Relaxed structures from a DFT study of an adatom of I on free-standing monolayer h-BN

They can include metastable forms and reference structures, such as a clean host or a free molecule. Learned potentials proposed many of the starting structures, and made any amorphous part.

A slab (B144IN144, net moment 1 μB), relaxed in r2SCAN+rVV10:
289
Lattice="29.9931 0 0 -14.9966 25.9748 0 0 0 16" pbc="T T F"
B 2.512 0.008 6.516
B 5.002 0.001 6.485
B 7.499 0 6.485
B 9.998 0 6.49
B 12.497 0 6.497
B 14.997 0 6.497
B 17.496 0 6.497
B 19.995 0 6.497
B 22.495 0 6.5
B 24.993 0 6.5
B 27.491 0.001 6.495
B 29.98 0.007 6.519
N -0.001 1.444 6.493
N 2.5 1.444 6.493
N 5 1.443 6.491
N 7.499 1.443 6.488
N 9.998 1.443 6.491
N 12.497 1.443 6.496
N 14.997 1.443 6.497
N 17.496 1.443 6.497
N 19.995 1.443 6.497
N 22.495 1.443 6.499
N 24.994 1.443 6.501
N 27.493 1.443 6.497
B -1.252 2.167 6.495
B 1.25 2.166 6.498
B 3.752 2.166 6.494
B 6.25 2.165 6.492
B 8.749 2.165 6.49
B 11.248 2.165 6.494
B 13.747 2.165 6.497
B 16.246 2.165 6.497
B 18.746 2.165 6.497
B 21.245 2.165 6.497
B 23.744 2.165 6.5
B 26.243 2.165 6.5
N -1.25 3.608 6.494
N 1.25 3.607 6.496
N 3.75 3.608 6.495
N 6.249 3.608 6.495
N 8.748 3.608 6.492
N 11.248 3.608 6.495
N 13.747 3.608 6.497
N 16.246 3.608 6.497
N 18.746 3.608 6.497
N 21.245 3.608 6.496
N 23.744 3.608 6.499
N 26.243 3.608 6.499
B -2.5 4.33 6.498
B 0 4.329 6.497
B 2.5 4.329 6.498
B 5 4.33 6.497
B 7.499 4.33 6.495
B 9.998 4.329 6.494
B 12.497 4.329 6.496
B 14.997 4.329 6.497
B 17.496 4.329 6.497
B 19.995 4.329 6.497
B 22.495 4.329 6.497
B 24.994 4.33 6.499
N -2.5 5.772 6.499
N 0 5.772 6.499
N 2.499 5.772 6.5
N 4.999 5.772 6.499
N 7.499 5.772 6.496
N 9.998 5.772 6.495
N 12.497 5.772 6.497
N 14.997 5.772 6.497
N 17.496 5.772 6.497
N 19.995 5.772 6.497
N 22.495 5.772 6.496
N 24.994 5.772 6.498
B -3.749 6.494 6.498
B -1.25 6.494 6.499
B 1.25 6.494 6.501
B 3.749 6.494 6.501
B 6.249 6.494 6.499
B 8.748 6.494 6.496
B 11.247 6.494 6.497
B 13.747 6.494 6.497
B 16.246 6.494 6.497
B 18.746 6.494 6.497
B 21.245 6.494 6.497
B 23.744 6.494 6.497
N -3.749 7.937 6.497
N -1.25 7.937 6.499
N 1.25 7.936 6.502
N 3.749 7.937 6.502
N 6.249 7.937 6.5
N 8.748 7.937 6.497
N 11.247 7.937 6.497
N 13.747 7.937 6.497
N 16.246 7.937 6.497
N 18.746 7.937 6.497
N 21.245 7.937 6.497
N 23.744 7.937 6.497
B -4.999 8.658 6.497
B -2.499 8.658 6.498
B 0 8.658 6.5
B 2.5 8.658 6.501
B 4.999 8.658 6.501
B 7.498 8.658 6.497
B 9.998 8.658 6.497
B 12.497 8.658 6.497
B 14.997 8.658 6.497
B 17.496 8.658 6.497
B 19.995 8.658 6.497
B 22.495 8.658 6.497
N -4.999 10.101 6.497
N -2.499 10.101 6.497
N 0 10.101 6.498
N 2.5 10.101 6.5
N 4.999 10.101 6.497
N 7.498 10.101 6.497
N 9.998 10.101 6.497
N 12.497 10.101 6.497
N 14.997 10.101 6.497
N 17.496 10.101 6.497
N 19.995 10.101 6.497
N 22.495 10.101 6.497
B -6.249 10.823 6.497
B -3.749 10.823 6.497
B -1.25 10.823 6.497
B 1.25 10.823 6.499
B 3.749 10.823 6.497
B 6.249 10.823 6.497
B 8.748 10.823 6.497
B 11.247 10.823 6.497
B 13.747 10.823 6.497
B 16.246 10.823 6.497
B 18.746 10.823 6.497
B 21.245 10.823 6.497
N -6.249 12.266 6.497
N -3.749 12.266 6.497
N -1.25 12.266 6.497
N 1.25 12.266 6.497
N 3.749 12.266 6.497
N 6.249 12.266 6.497
N 8.748 12.266 6.497
N 11.247 12.266 6.497
N 13.747 12.266 6.497
N 16.246 12.266 6.496
N 18.746 12.266 6.497
N 21.245 12.266 6.497
B -7.498 12.987 6.497
B -4.999 12.987 6.497
B -2.499 12.987 6.497
B 0 12.987 6.497
B 2.499 12.987 6.497
B 4.999 12.987 6.497
B 7.498 12.987 6.497
B 9.998 12.987 6.497
B 12.497 12.987 6.497
B 14.997 12.987 6.496
B 17.496 12.987 6.496
B 19.995 12.987 6.497
N -7.498 14.43 6.497
N -4.999 14.43 6.497
N -2.499 14.43 6.497
N 0 14.43 6.497
N 2.499 14.43 6.497
N 4.999 14.43 6.497
N 7.498 14.43 6.497
N 9.998 14.43 6.497
N 12.497 14.43 6.497
N 14.997 14.43 6.495
N 17.496 14.43 6.495
N 19.995 14.43 6.496
B -8.748 15.152 6.496
B -6.249 15.152 6.497
B -3.749 15.152 6.497
B -1.25 15.152 6.497
B 1.25 15.152 6.497
B 3.749 15.152 6.497
B 6.249 15.152 6.497
B 8.748 15.152 6.497
B 11.247 15.152 6.499
B 13.747 15.152 6.497
B 16.246 15.152 6.494
B 18.746 15.152 6.494
N -8.748 16.595 6.493
N -6.249 16.595 6.496
N -3.749 16.595 6.497
N -1.25 16.595 6.497
N 1.25 16.595 6.497
N 3.749 16.595 6.497
N 6.249 16.595 6.497
N 8.748 16.595 6.5
N 11.247 16.595 6.501
N 13.747 16.595 6.497
N 16.246 16.595 6.492
N 18.746 16.595 6.49
B -9.998 17.316 6.489
B -7.498 17.316 6.494
B -4.999 17.316 6.497
B -2.499 17.317 6.497
B 0 17.317 6.497
B 2.499 17.317 6.497
B 4.999 17.317 6.497
B 7.498 17.316 6.5
B 9.998 17.316 6.502
B 12.497 17.316 6.5
B 14.997 17.316 6.494
B 17.496 17.316 6.489
N -9.998 18.759 6.484
N -7.498 18.76 6.49
N -4.999 18.76 6.496
N -2.499 18.76 6.497
N 0 18.76 6.497
N 2.499 18.76 6.497
N 4.999 18.76 6.497
N 7.498 18.76 6.501
N 9.998 18.76 6.505
N 12.497 18.759 6.501
N 14.997 18.759 6.493
N 17.496 18.759 6.486
B -11.247 19.48 6.482
B -8.748 19.481 6.485
B -6.249 19.481 6.492
B -3.749 19.481 6.497
B -1.25 19.481 6.497
B 1.25 19.481 6.497
B 3.749 19.481 6.497
B 6.249 19.481 6.499
B 8.748 19.481 6.504
B 11.248 19.481 6.504
B 13.747 19.48 6.496
B 16.246 19.48 6.489
N -11.247 20.923 6.476
N -8.749 20.924 6.481
N -6.249 20.924 6.489
N -3.749 20.924 6.496
N -1.25 20.924 6.497
N 1.25 20.924 6.497
N 3.749 20.924 6.497
N 6.249 20.924 6.5
N 8.748 20.924 6.506
N 11.248 20.924 6.503
N 13.747 20.923 6.493
N 16.246 20.923 6.486
B -12.497 21.643 6.48
B -9.998 21.645 6.478
B -7.499 21.646 6.484
B -4.999 21.646 6.493
B -2.499 21.646 6.498
B 0 21.646 6.497
B 2.499 21.646 6.497
B 4.999 21.646 6.497
B 7.498 21.646 6.503
B 9.998 21.646 6.505
B 12.497 21.645 6.498
B 14.996 21.643 6.489
N -12.497 23.087 6.479
N -9.999 23.089 6.477
N -7.499 23.089 6.482
N -4.999 23.089 6.491
N -2.499 23.089 6.497
N 0 23.089 6.497
N 2.499 23.089 6.497
N 4.999 23.089 6.497
N 7.498 23.089 6.503
N 9.998 23.089 6.503
N 12.498 23.089 6.496
N 14.996 23.087 6.488
B -11.247 23.81 6.483
B -8.748 23.811 6.48
B -6.249 23.81 6.486
B -3.749 23.81 6.495
B -1.25 23.81 6.497
B 1.25 23.81 6.497
B 3.749 23.81 6.497
B 6.249 23.81 6.499
B 8.748 23.81 6.503
B 11.247 23.81 6.499
B 13.746 23.81 6.496
B 16.246 23.795 6.513
N -11.246 25.254 6.483
N -8.747 25.254 6.48
N -6.248 25.253 6.486
N -3.749 25.253 6.494
N -1.25 25.253 6.497
N 1.25 25.253 6.497
N 3.749 25.253 6.497
N 6.248 25.253 6.499
N 8.748 25.253 6.502
N 11.247 25.253 6.496
N 13.745 25.254 6.492
N -13.747 25.253 6.556
I -13.741 25.239 9.524

A slab (B81IN81, charge -1), relaxed in rev-vdW-DF2:
163
Lattice="22.5838 0 0 -11.2919 19.5581 0 0 0 16" pbc="T T F"
N -0.001 1.452 6.319
N -10.035 18.832 6.314
N 10.034 18.832 6.321
B 0 0 6.392
B 5.012 -0.002 6.435
N 2.508 1.448 6.376
N 5.017 1.448 6.436
N 20.075 1.448 6.391
B -1.249 2.167 6.384
B 1.248 2.167 6.377
B 3.755 2.168 6.422
B 18.828 2.168 6.441
N -1.255 3.622 6.414
N 1.254 3.622 6.407
N 3.762 3.621 6.437
B 0 4.341 6.431
B 2.504 4.341 6.439
N 10.037 14.489 6.443
N 12.546 14.489 6.439
B -8.785 15.219 6.437
B 8.784 15.219 6.445
B 11.292 15.222 6.427
N -8.782 16.661 6.402
N -6.273 16.66 6.448
N 8.782 16.661 6.413
N 11.292 16.662 6.38
B -10.04 17.394 6.375
B -7.533 17.388 6.421
B 7.532 17.388 6.437
B 10.039 17.394 6.381
N -7.528 18.833 6.401
N 7.527 18.833 6.419
B -8.792 19.556 6.373
B 8.791 19.556 6.387
B 7.524 -0.001 6.473
B 10.036 -0.001 6.493
B 12.547 -0.001 6.5
B 15.059 -0.001 6.491
B 17.572 -0.002 6.456
N 7.527 1.448 6.471
N 10.037 1.448 6.491
N 12.547 1.448 6.498
N 15.056 1.448 6.491
N 17.566 1.448 6.458
B 6.267 2.17 6.46
B 8.78 2.171 6.483
B 11.292 2.172 6.496
B 13.804 2.171 6.497
B 16.316 2.17 6.481
N 6.272 3.621 6.465
N 8.782 3.621 6.483
N 11.292 3.621 6.494
N 13.802 3.621 6.497
N 16.311 3.621 6.486
N 18.821 3.621 6.456
B -2.505 4.341 6.452
B 5.013 4.343 6.46
B 7.524 4.344 6.478
B 10.036 4.345 6.49
B 12.547 4.345 6.497
B 15.059 4.344 6.495
B 17.57 4.343 6.48
N -2.509 5.795 6.472
N 0 5.796 6.458
N 2.508 5.795 6.46
N 5.017 5.795 6.47
N 7.527 5.795 6.481
N 10.037 5.795 6.489
N 12.547 5.795 6.495
N 15.056 5.795 6.496
N 17.566 5.795 6.488
B -3.761 6.517 6.487
B -1.253 6.516 6.475
B 1.253 6.516 6.469
B 3.761 6.517 6.473
B 6.27 6.518 6.48
B 8.781 6.519 6.487
B 11.292 6.519 6.493
B 13.803 6.519 6.496
B 16.313 6.518 6.495
N -3.763 7.968 6.494
N -1.255 7.969 6.487
N 1.254 7.969 6.483
N 3.763 7.968 6.483
N 6.272 7.968 6.485
N 8.782 7.968 6.486
N 11.292 7.969 6.49
N 13.801 7.968 6.494
N 16.311 7.968 6.496
B -5.017 8.692 6.497
B -2.508 8.691 6.495
B 0 8.691 6.491
B 2.508 8.691 6.489
B 5.017 8.692 6.488
B 7.527 8.693 6.487
B 10.037 8.694 6.488
B 12.547 8.694 6.491
B 15.057 8.693 6.495
N -5.018 10.142 6.496
N -2.509 10.142 6.498
N 0 10.142 6.497
N 2.509 10.142 6.495
N 5.018 10.142 6.491
N 7.527 10.142 6.487
N 10.037 10.142 6.483
N 12.546 10.142 6.485
N 15.056 10.142 6.49
B -6.273 10.867 6.492
B -3.764 10.866 6.497
B -1.255 10.865 6.499
B 1.254 10.865 6.499
B 3.763 10.866 6.496
B 6.273 10.867 6.49
B 8.782 10.869 6.483
B 11.292 10.87 6.481
B 13.801 10.869 6.485
N -6.273 12.315 6.484
N -3.764 12.315 6.494
N -1.255 12.315 6.5
N 1.254 12.315 6.501
N 3.763 12.315 6.497
N 6.272 12.315 6.488
N 8.782 12.315 6.475
N 11.292 12.316 6.469
N 13.801 12.316 6.473
B -7.529 13.043 6.474
B -5.019 13.04 6.487
B -2.51 13.039 6.497
B 0 13.039 6.502
B 2.509 13.039 6.501
B 5.019 13.04 6.493
B 7.528 13.043 6.479
B 10.037 13.045 6.465
B 12.546 13.045 6.463
N -7.528 14.488 6.458
N -5.018 14.488 6.479
N -2.509 14.487 6.494
N 0 14.487 6.501
N 2.509 14.487 6.501
N 5.018 14.487 6.489
N 7.527 14.488 6.467
B -6.275 15.215 6.464
B -3.765 15.213 6.485
B -1.255 15.212 6.498
B 1.255 15.212 6.503
B 3.765 15.213 6.496
B 6.275 15.215 6.476
N -3.764 16.66 6.479
N -1.255 16.66 6.496
N 1.254 16.66 6.502
N 3.763 16.66 6.494
N 6.272 16.66 6.465
B -5.022 17.385 6.463
B -2.511 17.385 6.488
B 0 17.385 6.5
B 2.511 17.385 6.5
B 5.022 17.385 6.481
N -5.019 18.833 6.456
N -2.51 18.833 6.485
N 0 18.833 6.498
N 2.509 18.833 6.498
N 5.019 18.833 6.477
I 0.01 -0.001 9.686

A slab (B144IN144, charge -1), relaxed in r2SCAN+rVV10:
289
Lattice="29.9931 0 0 -14.9966 25.9748 0 0 0 16" pbc="T T F"
N 0 1.447 6.316
N -13.744 25.252 6.32
N 13.744 25.251 6.312
B 0 0 6.38
B 2.49 -0.002 6.398
B 27.503 -0.002 6.392
N 2.499 1.443 6.404
N 27.495 1.443 6.398
B -1.243 2.158 6.395
B 1.243 2.158 6.396
N -1.249 3.608 6.438
N 1.249 3.608 6.439
N -12.497 23.089 6.439
N 12.497 23.089 6.435
N 14.997 23.09 6.4
B -13.75 23.82 6.396
B 13.75 23.82 6.392
N -11.248 25.253 6.44
N 11.248 25.253 6.435
B 4.991 -0.002 6.485
B 7.493 -0.002 6.539
B 22.5 -0.002 6.536
B 25.002 -0.002 6.481
N 4.997 1.442 6.488
N 7.497 1.442 6.539
N 22.496 1.442 6.537
N 24.996 1.442 6.484
B 3.739 2.159 6.465
B 6.241 2.161 6.522
B 23.752 2.161 6.519
B 26.254 2.159 6.461
N 3.747 3.607 6.487
N 6.247 3.607 6.531
N 23.746 3.607 6.529
N 26.246 3.607 6.485
B -2.494 4.323 6.483
B 0 4.323 6.463
B 2.494 4.323 6.484
B 4.992 4.325 6.522
B 25.001 4.324 6.52
N -2.498 5.772 6.514
N 0 5.773 6.502
N 2.498 5.772 6.515
N 4.997 5.771 6.539
N 24.996 5.771 6.538
B -3.745 6.49 6.538
B -1.248 6.49 6.523
B 1.248 6.49 6.523
B 3.745 6.49 6.539
N -1.249 7.937 6.547
N 1.249 7.937 6.547
N 12.497 18.761 6.536
N 14.997 18.762 6.528
N 17.496 18.761 6.537
B -11.249 19.487 6.537
B 11.249 19.487 6.536
B 13.747 19.489 6.518
B 16.246 19.489 6.519
N -11.247 20.925 6.514
N -8.747 20.924 6.546
N 8.747 20.924 6.544
N 11.247 20.925 6.512
N 13.747 20.926 6.483
N 16.246 20.926 6.485
B -10 21.649 6.523
B 10 21.649 6.52
B -12.499 21.653 6.483
B 12.499 21.654 6.48
B 14.997 21.657 6.461
N -9.997 23.089 6.503
N -7.498 23.088 6.547
N 7.498 23.088 6.545
N 9.997 23.089 6.499
B -11.253 23.813 6.464
B -8.752 23.811 6.523
B 8.753 23.811 6.52
B 11.253 23.814 6.46
N -8.749 25.252 6.516
N 8.749 25.252 6.512
B 9.994 -0.001 6.568
B 12.496 -0.001 6.583
B 14.997 -0.001 6.587
B 17.498 -0.001 6.582
B 19.999 -0.001 6.567
N 9.997 1.442 6.568
N 12.497 1.442 6.582
N 14.997 1.442 6.586
N 17.497 1.442 6.582
N 19.997 1.442 6.567
B 8.743 2.162 6.557
B 11.245 2.163 6.577
B 13.746 2.163 6.586
B 16.247 2.163 6.585
B 18.749 2.163 6.577
B 21.25 2.162 6.556
N 8.746 3.607 6.561
N 11.246 3.607 6.578
N 13.747 3.607 6.586
N 16.247 3.607 6.586
N 18.747 3.607 6.578
N 21.247 3.607 6.56
B 7.493 4.326 6.553
B 9.994 4.327 6.573
B 12.495 4.328 6.584
B 14.997 4.328 6.587
B 17.498 4.328 6.584
B 19.999 4.327 6.573
B 22.5 4.326 6.551
N 7.497 5.771 6.561
N 9.996 5.771 6.577
N 12.496 5.772 6.585
N 14.997 5.772 6.588
N 17.497 5.772 6.585
N 19.997 5.771 6.576
N 22.497 5.771 6.56
B 6.244 6.491 6.557
B 8.744 6.492 6.573
B 11.245 6.492 6.583
B 13.746 6.493 6.588
B 16.247 6.493 6.588
B 18.748 6.492 6.583
B 21.249 6.492 6.573
B 23.749 6.491 6.557
N -3.748 7.937 6.556
N 3.748 7.937 6.556
N 6.247 7.936 6.568
N 8.747 7.936 6.578
N 11.247 7.936 6.585
N 13.747 7.937 6.589
N 16.247 7.937 6.589
N 18.747 7.936 6.585
N 21.246 7.936 6.578
N 23.746 7.936 6.568
B -4.996 8.656 6.568
B -2.498 8.656 6.56
B 0 8.656 6.556
B 2.498 8.656 6.56
B 4.996 8.656 6.568
B 7.496 8.657 6.577
B 9.996 8.657 6.584
B 12.496 8.658 6.588
B 14.997 8.658 6.59
B 17.497 8.658 6.588
B 19.998 8.657 6.584
B 22.498 8.657 6.577
N -4.998 10.101 6.577
N -2.499 10.102 6.573
N 0 10.102 6.571
N 2.499 10.102 6.573
N 4.998 10.101 6.578
N 7.497 10.101 6.582
N 9.997 10.101 6.586
N 12.497 10.102 6.588
N 14.997 10.102 6.589
N 17.496 10.102 6.588
N 19.996 10.101 6.586
N 22.496 10.101 6.582
B -6.247 10.822 6.583
B -3.748 10.822 6.579
B -1.249 10.822 6.577
B 1.249 10.822 6.577
B 3.748 10.822 6.58
B 6.247 10.822 6.583
B 8.746 10.823 6.586
B 11.246 10.823 6.587
B 13.747 10.824 6.588
B 16.247 10.824 6.588
B 18.747 10.823 6.587
B 21.247 10.823 6.585
N -6.248 12.266 6.586
N -3.749 12.266 6.586
N -1.25 12.266 6.585
N 1.25 12.266 6.585
N 3.749 12.266 6.586
N 6.248 12.266 6.586
N 8.747 12.266 6.586
N 11.247 12.267 6.586
N 13.747 12.267 6.585
N 16.246 12.267 6.585
N 18.746 12.267 6.586
N 21.246 12.266 6.586
B -7.497 12.988 6.587
B -4.998 12.987 6.588
B -2.499 12.987 6.588
B 0 12.987 6.588
B 2.499 12.987 6.588
B 4.998 12.987 6.588
B 7.497 12.988 6.587
B 9.997 12.989 6.585
B 12.497 12.99 6.584
B 14.997 12.99 6.583
B 17.496 12.99 6.583
B 19.996 12.989 6.585
N -7.498 14.431 6.586
N -4.998 14.431 6.589
N -2.499 14.431 6.591
N 0 14.431 6.592
N 2.499 14.431 6.591
N 4.998 14.431 6.589
N 7.498 14.431 6.586
N 9.997 14.431 6.582
N 12.497 14.432 6.577
N 14.997 14.432 6.576
N 17.496 14.432 6.577
N 19.996 14.431 6.581
B -8.748 15.154 6.582
B -6.248 15.153 6.587
B -3.749 15.152 6.591
B -1.25 15.152 6.593
B 1.25 15.152 6.593
B 3.749 15.152 6.591
B 6.248 15.153 6.588
B 8.748 15.154 6.582
B 11.247 15.155 6.576
B 13.747 15.156 6.572
B 16.246 15.156 6.572
B 18.746 15.155 6.576
N -8.747 16.596 6.577
N -6.248 16.595 6.585
N -3.749 16.595 6.591
N -1.25 16.595 6.594
N 1.25 16.595 6.594
N 3.749 16.595 6.591
N 6.248 16.595 6.585
N 8.748 16.596 6.576
N 11.247 16.596 6.566
N 13.747 16.597 6.559
N 16.246 16.597 6.559
N 18.746 16.596 6.567
B -9.998 17.32 6.567
B -7.499 17.318 6.579
B -4.999 17.317 6.588
B -2.499 17.317 6.593
B 0 17.317 6.594
B 2.5 17.317 6.593
B 4.999 17.317 6.587
B 7.499 17.318 6.578
B 9.998 17.32 6.567
B 12.498 17.322 6.555
B 14.997 17.323 6.55
B 17.496 17.322 6.556
N -9.997 18.761 6.555
N -7.498 18.76 6.572
N -4.998 18.759 6.585
N -2.499 18.759 6.592
N 0 18.759 6.594
N 2.499 18.759 6.591
N 4.998 18.759 6.584
N 7.498 18.76 6.571
N 9.997 18.761 6.554
B -8.749 19.484 6.559
B -6.249 19.482 6.577
B -3.75 19.481 6.588
B -1.25 19.481 6.593
B 1.25 19.481 6.593
B 3.75 19.481 6.587
B 6.249 19.482 6.576
B 8.749 19.484 6.558
N -6.248 20.924 6.57
N -3.749 20.924 6.585
N -1.25 20.924 6.591
N 1.25 20.924 6.591
N 3.749 20.924 6.584
N 6.248 20.924 6.569
B -7.5 21.647 6.556
B -5 21.646 6.577
B -2.5 21.645 6.588
B 0 21.645 6.591
B 2.5 21.646 6.587
B 5 21.646 6.576
B 7.5 21.647 6.554
N -4.999 23.088 6.573
N -2.499 23.088 6.586
N 0 23.088 6.589
N 2.499 23.088 6.585
N 4.999 23.088 6.571
B -6.252 23.81 6.56
B -3.751 23.81 6.579
B -1.25 23.81 6.588
B 1.25 23.81 6.587
B 3.751 23.81 6.578
B 6.252 23.81 6.558
N -6.249 25.252 6.556
N -3.749 25.253 6.577
N -1.25 25.253 6.586
N 1.25 25.253 6.586
N 3.75 25.252 6.576
N 6.249 25.252 6.554
I 29.956 0.004 9.688
